Relaxed structures: Sc(0001) on LaScO3(100) (orthorhombic perovskite structure)

The metal film is strained to fit the substrate, and the learned potential PET-MAD placed it. DFT then relaxed the substrate's upper half and the film's two nearest planes, with the rest of the film rigid.

The strained film alone (40 Sc atoms), relaxed in r2SCAN+rVV10:
40
Lattice="0 5.6646 0 -16.1427 0 0 0 0 31.2404" pbc="T T F"
Sc -10.896 2.416 17.947
Sc -1.209 2.419 17.941
Sc -15.749 5.249 17.934
Sc -12.507 5.247 17.919
Sc -9.267 5.244 17.92
Sc -6.051 5.251 17.927
Sc -2.833 5.255 17.909
Sc -14.124 2.426 17.997
Sc -7.658 2.42 17.955
Sc -4.44 2.428 17.956
Sc -14.124 0.554 20.511
Sc -10.893 0.559 20.508
Sc -7.665 0.558 20.51
Sc -4.441 0.558 20.511
Sc -1.218 0.559 20.508
Sc -15.743 3.385 20.531
Sc -12.507 3.387 20.53
Sc -9.279 3.395 20.511
Sc -6.053 3.391 20.525
Sc -2.826 3.393 20.518
Sc -14.125 2.429 23.184
Sc -10.896 2.429 23.184
Sc -7.668 2.429 23.184
Sc -4.439 2.429 23.184
Sc -1.211 2.429 23.184
Sc -15.739 5.261 23.184
Sc -12.511 5.261 23.184
Sc -9.282 5.261 23.184
Sc -6.054 5.261 23.184
Sc -2.825 5.261 23.184
Sc -14.125 0.541 25.776
Sc -10.896 0.541 25.776
Sc -7.668 0.541 25.776
Sc -4.439 0.541 25.776
Sc -1.211 0.541 25.776
Sc -15.739 3.373 25.776
Sc -12.511 3.373 25.776
Sc -9.282 3.373 25.776
Sc -6.054 3.373 25.776
Sc -2.825 3.373 25.776

The substrate's slab alone (16 La, 48 O and 16 Sc atoms), relaxed in r2SCAN+rVV10:
80
Lattice="0 5.6646 0 -16.1427 0 0 0 0 31.2404" pbc="T T F"
O -16.024 0.891 5.5
O -12.227 0.891 5.501
O -7.952 0.891 5.5
O -4.155 0.891 5.501
O -14.126 3.338 6.114
O -6.054 3.338 6.114
La -10.09 0.109 6.211
La -2.018 0.109 6.211
Sc -16.042 2.668 6.434
Sc -12.209 2.668 6.433
Sc -7.97 2.668 6.434
Sc -4.138 2.668 6.433
O -10.089 2.457 6.499
O -2.018 2.457 6.499
La -14.126 5.635 6.536
La -6.055 5.635 6.536
O -11.725 4.466 7.526
O -8.454 4.466 7.526
O -3.653 4.466 7.526
O -0.382 4.466 7.526
O -15.73 1.718 8.153
O -12.518 1.719 8.154
O -7.659 1.718 8.153
O -4.447 1.719 8.154
La -10.09 2.933 8.971
La -2.019 2.933 8.971
O -14.125 5.099 9.076
O -6.054 5.099 9.076
Sc -16.12 5.636 9.234
Sc -12.13 5.636 9.233
Sc -8.049 5.636 9.234
Sc -4.059 5.636 9.233
O -10.089 0.529 9.326
O -2.018 0.529 9.326
La -14.125 2.774 9.602
La -6.054 2.774 9.602
O -11.69 3.99 10.446
O -8.489 3.99 10.446
O -3.618 3.99 10.446
O -0.418 3.99 10.446
O -15.725 1.158 10.974
O -12.525 1.158 10.974
O -7.654 1.158 10.974
O -4.453 1.158 10.974
La -10.09 5.606 11.819
La -2.019 5.606 11.819
O -14.126 3.361 12.096
O -6.054 3.361 12.096
Sc -12.085 2.803 12.186
Sc -8.095 2.803 12.186
Sc -4.013 2.803 12.186
Sc -0.024 2.803 12.186
O -10.09 2.267 12.344
O -2.019 2.267 12.344
La -14.125 0.102 12.449
La -6.053 0.102 12.449
O -8.485 4.549 13.267
O -0.414 4.549 13.267
O -11.697 4.551 13.266
O -3.626 4.551 13.266
O -15.762 1.632 13.892
O -12.49 1.633 13.892
O -7.69 1.632 13.892
O -4.419 1.633 13.892
La -10.089 2.802 14.883
La -2.017 2.802 14.883
O -14.126 5.29 14.921
O -6.054 5.29 14.921
Sc -12.006 5.5 14.986
Sc -8.174 5.5 14.986
Sc -3.935 5.5 14.986
Sc -0.102 5.5 14.986
La -14.125 2.941 15.206
La -6.054 2.941 15.206
O -10.09 0.505 15.306
O -2.018 0.505 15.306
O -11.988 3.723 15.918
O -8.191 3.723 15.918
O -3.917 3.723 15.918
O -0.119 3.723 15.918

The strained film alone (40 Sc atoms), relaxed in r2SCAN+rVV10:
40
Lattice="0 5.6646 0 -16.1427 0 0 0 0 31.2404" pbc="T T F"
Sc -14.902 2.624 17.911
Sc -11.673 2.624 17.911
Sc -8.445 2.624 17.911
Sc -5.216 2.624 17.911
Sc -1.988 2.624 17.911
Sc -13.287 5.456 17.911
Sc -10.059 5.456 17.911
Sc -6.83 5.456 17.911
Sc -3.602 5.456 17.911
Sc -0.373 5.456 17.911
Sc -14.894 0.764 20.487
Sc -11.666 0.764 20.487
Sc -8.437 0.764 20.487
Sc -5.209 0.764 20.487
Sc -1.98 0.764 20.487
Sc -13.28 3.596 20.487
Sc -10.052 3.596 20.487
Sc -6.823 3.596 20.487
Sc -3.594 3.596 20.487
Sc -0.366 3.596 20.487
Sc -14.895 2.642 23.118
Sc -11.666 2.642 23.118
Sc -8.438 2.642 23.118
Sc -5.209 2.642 23.118
Sc -1.98 2.642 23.118
Sc -13.28 5.474 23.118
Sc -10.052 5.474 23.118
Sc -6.823 5.474 23.118
Sc -3.595 5.474 23.118
Sc -0.366 5.474 23.118
Sc -14.895 0.754 25.71
Sc -11.666 0.754 25.71
Sc -8.438 0.754 25.71
Sc -5.209 0.754 25.71
Sc -1.981 0.754 25.71
Sc -13.28 3.586 25.71
Sc -10.052 3.586 25.71
Sc -6.823 3.586 25.71
Sc -3.595 3.586 25.71
Sc -0.366 3.586 25.71
